Relaxed structures: I41/amd HfSiO4(101) on P-3m1 HfS2(0001)

3 cells of HfSiO4(101) on 7 of HfS2(0001), with [010] along [1-100]; the film is strained by −4.1% and −4.4% in the plane and +3.6% along its normal. The learned potential PET-MAD placed the film on the substrate, for up to three pairs of terminations. DFT then relaxed up to 6 Å on each side of the interface, with the rest of the substrate held and the rest of the film rigid, and the same atoms of each slab alone.

The strained slab of I41/amd HfSiO4(101) alone (30 Hf, 120 O and 30 Si atoms), relaxed in r2SCAN+rVV10:
180
Lattice="0 6.287 0 -12.7044 -3.1435 0 0 0 35.84" pbc="T T F"
O -6.276 0.225 7.113
O -10.511 0.886 7.114
O -2.041 0.886 7.114
O -10.511 3.369 7.113
O -2.042 3.369 7.113
O -6.276 4.03 7.114
Hf -10.248 -1.016 7.434
Hf -6.013 2.127 7.434
Hf -1.778 5.271 7.434
O -12.287 -1.016 7.825
O -8.052 2.128 7.825
O -3.817 5.271 7.825
Si -6.767 -1.016 8.004
Si -11.002 2.128 8.004
Si -2.532 2.128 8.004
O -8.396 -1.016 8.158
O -12.631 2.127 8.158
O -4.161 2.127 8.158
Si -12.096 -1.016 9.381
Si -7.861 2.127 9.381
Si -3.627 5.271 9.381
O -10.47 -1.017 9.474
O -6.236 2.126 9.474
O -2.001 5.27 9.474
O -6.551 -1.014 9.682
O -10.786 2.13 9.682
O -2.317 2.13 9.682
O -12.677 -2.2 10.269
O -12.672 0.169 10.27
O -4.202 0.169 10.27
O -8.442 0.944 10.269
O -8.437 3.312 10.27
O -4.207 4.087 10.269
Hf -8.702 -1.015 10.523
Hf -4.468 2.128 10.523
Hf -0.233 5.272 10.523
Hf -5.471 -1.013 11.611
Hf -9.706 2.131 11.611
Hf -1.236 2.131 11.611
O -9.972 -2.186 11.985
O -9.981 0.163 11.992
O -1.511 0.163 11.992
O -5.737 0.957 11.985
O -5.746 3.307 11.992
O -1.503 4.101 11.985
O -7.579 -1.014 12.249
O -11.814 2.129 12.249
O -3.344 2.129 12.249
O -12.251 -1.032 12.775
Si -10.668 -1.016 12.835
O -8.016 2.112 12.775
Si -6.433 2.128 12.835
O -3.781 5.255 12.775
Si -2.198 5.271 12.835
Si -7.442 -1.017 13.867
O -5.86 -0.989 13.929
Si -11.677 2.127 13.867
Si -3.207 2.127 13.867
O -10.094 2.155 13.929
O -1.625 2.155 13.929
O -10.499 -1.016 14.444
O -6.264 2.127 14.444
O -2.03 5.271 14.444
O -12.333 -2.989 14.743
O -8.098 0.155 14.743
O -12.34 0.948 14.731
O -3.871 0.948 14.731
O -3.863 3.299 14.743
O -8.105 4.092 14.731
Hf -12.633 -1.018 15.076
Hf -4.163 -1.018 15.076
Hf -8.398 2.126 15.076
Hf -9.31 -1.014 16.194
Hf -5.075 2.129 16.194
Hf -0.84 5.273 16.194
O -5.358 0.163 16.547
O -9.62 0.956 16.519
O -1.151 0.956 16.519
O -9.593 3.306 16.547
O -1.123 3.306 16.547
O -5.385 4.1 16.519
O -11.443 -1.027 16.826
O -7.208 2.116 16.826
O -2.973 5.26 16.826
O -7.615 -1.032 17.344
O -11.85 2.112 17.344
O -3.38 2.112 17.344
Si -6.032 -1.016 17.403
Si -10.267 2.128 17.403
Si -1.797 2.128 17.403
Si -11.275 -1.017 18.436
Si -7.041 2.127 18.436
Si -2.806 5.27 18.436
O -9.693 -0.989 18.497
O -5.458 2.155 18.497
O -1.224 5.298 18.497
O -5.863 -1.016 19.012
O -10.098 2.127 19.012
O -1.628 2.127 19.012
O -11.939 -2.195 19.299
O -11.931 0.155 19.311
O -3.462 0.155 19.311
O -7.704 0.948 19.299
O -7.697 3.299 19.311
O -3.469 4.092 19.299
Hf -7.997 -1.018 19.645
Hf -12.232 2.126 19.645
Hf -3.762 2.126 19.645
Hf -4.674 -1.014 20.762
Hf -8.909 2.129 20.762
Hf -0.439 2.129 20.762
O -9.219 -2.187 21.087
O -9.191 0.163 21.116
O -0.722 0.163 21.116
O -4.984 0.956 21.087
O -4.957 3.306 21.116
O -0.749 4.1 21.087
O -6.807 -1.027 21.395
O -11.041 2.116 21.395
O -2.572 2.116 21.395
O -11.448 -1.032 21.912
O -7.214 2.112 21.912
O -2.979 5.255 21.912
Si -9.865 -1.016 21.971
Si -5.63 2.128 21.971
Si -1.396 5.271 21.971
Si -6.639 -1.017 23.004
Si -10.874 2.127 23.004
Si -2.405 2.127 23.004
O -5.057 -0.989 23.066
O -9.292 2.155 23.066
O -0.822 2.155 23.066
O -9.697 -1.016 23.581
O -5.462 2.127 23.581
O -1.227 5.271 23.581
O -7.327 0.157 23.85
O -11.562 3.3 23.85
O -3.093 3.3 23.85
O -11.546 0.95 23.855
O -3.077 0.95 23.855
O -7.312 4.094 23.855
Hf -11.826 -1.018 24.227
Hf -7.591 2.126 24.227
Hf -3.357 5.269 24.227
Hf -8.597 -1.015 25.319
Hf -4.362 2.128 25.319
Hf -0.127 5.272 25.319
O -4.598 0.167 25.584
O -8.859 0.947 25.563
O -0.389 0.947 25.563
O -8.833 3.31 25.584
O -0.363 3.31 25.584
O -4.624 4.091 25.563
O -10.728 -1.026 26.14
O -6.494 2.117 26.14
O -2.259 5.261 26.14
O -6.82 -1 26.359
O -11.055 2.144 26.359
O -2.585 2.144 26.359
Si -5.195 -1.016 26.462
Si -9.43 2.128 26.462
Si -0.96 2.128 26.462
O -8.901 -1.001 27.68
O -4.666 2.142 27.68
O -0.431 5.286 27.68
Si -10.53 -1.014 27.825
Si -6.295 2.13 27.825
Si -2.06 5.273 27.825
O -5.01 -1.027 28.017
O -9.244 2.116 28.017
O -0.775 2.116 28.017
Hf -7.047 -1.01 28.396
Hf -11.282 2.133 28.396
Hf -2.813 2.133 28.396
O -11.012 -2.254 28.714
O -11.038 0.228 28.695
O -2.568 0.228 28.695
O -6.777 0.889 28.714
O -6.803 3.371 28.695
O -2.542 4.033 28.714
